Relaxed structures: I4122 CdAs2(100) on P63/mmc BN(0001)

2 cells of CdAs2(100) on 13 of BN(0001), with [01-1] along [7-5-20]; the film is strained by −2.3% and −4.0% in the plane and +4.3% along its normal. The learned potential PET-MAD placed the film on the substrate, for up to three pairs of terminations. DFT then relaxed up to 6 Å on each side of the interface, with the rest of the substrate held and the rest of the film rigid, and the same atoms of each slab alone.

The strained slab of I4122 CdAs2(100) alone (48 As and 24 Cd atoms), relaxed in r2SCAN+rVV10:
72
Lattice="-2.5023 8.6682 0 -6.2557 -6.5011 0 0 0 38.4" pbc="T T F"
Cd -1.329 0.248 6.887
As -7.551 2.128 7.273
As -3.819 0.542 7.372
Cd -6.401 -2.271 8.694
As -4.235 2.561 8.68
As -2.801 -1.107 8.94
As -7.334 0.256 8.89
As -5.913 -4.943 8.99
As -5.625 1.364 10.3
As -1.408 0.336 10.374
Cd -2.648 2.676 10.816
Cd -4.45 -0.889 11.047
Cd -6.815 3.572 11.121
Cd -2.648 6.788 11.078
As -6.668 -2.438 11.603
As -4.73 5.162 11.588
As -5.908 -4.199 13.086
As -2.969 -1.742 13.084
As -7.348 -0.659 13.084
As -4.032 3.386 13.086
As -4.437 -2.971 14.595
As -2.56 4.614 14.595
Cd -5.646 -0.662 15.176
Cd -1.356 2.305 15.175
Cd -5.735 3.388 15.175
Cd -3.769 6.922 15.176
As -3.501 0.82 15.744
As -7.88 1.903 15.744
As -6.097 -4.993 17.255
As -2.78 -0.948 17.257
As -7.159 0.135 17.257
As -4.22 2.592 17.255
As -1.309 0.28 18.766
As -5.688 1.363 18.766
Cd -4.484 -0.946 19.347
Cd -2.518 2.588 19.347
Cd -6.897 3.672 19.347
Cd -2.607 6.639 19.347
As -6.629 -2.431 19.916
As -4.752 5.154 19.916
As -5.908 -4.199 21.428
As -2.969 -1.742 21.427
As -7.348 -0.659 21.427
As -4.032 3.386 21.428
As -4.437 -2.971 22.938
As -2.56 4.614 22.938
Cd -5.646 -0.662 23.518
Cd -1.356 2.305 23.518
Cd -5.735 3.388 23.518
Cd -3.769 6.922 23.518
As -3.501 0.82 24.087
As -7.88 1.903 24.087
As -6.097 -4.993 25.598
As -2.78 -0.948 25.599
As -7.159 0.135 25.599
As -4.22 2.592 25.598
As -1.299 0.268 27.088
As -5.678 1.352 27.088
Cd -2.397 2.671 27.544
Cd -6.776 3.754 27.544
Cd -4.388 -0.879 27.839
Cd -2.512 6.706 27.839
As -6.618 -2.339 28.312
As -4.742 5.245 28.312
As -5.785 -4.169 29.709
As -3.908 3.415 29.709
As -2.905 -1.681 29.891
As -7.284 -0.598 29.891
As -4.609 -2.698 31.314
As -2.732 4.887 31.314
Cd -1.378 2.711 31.476
Cd -5.757 3.794 31.476
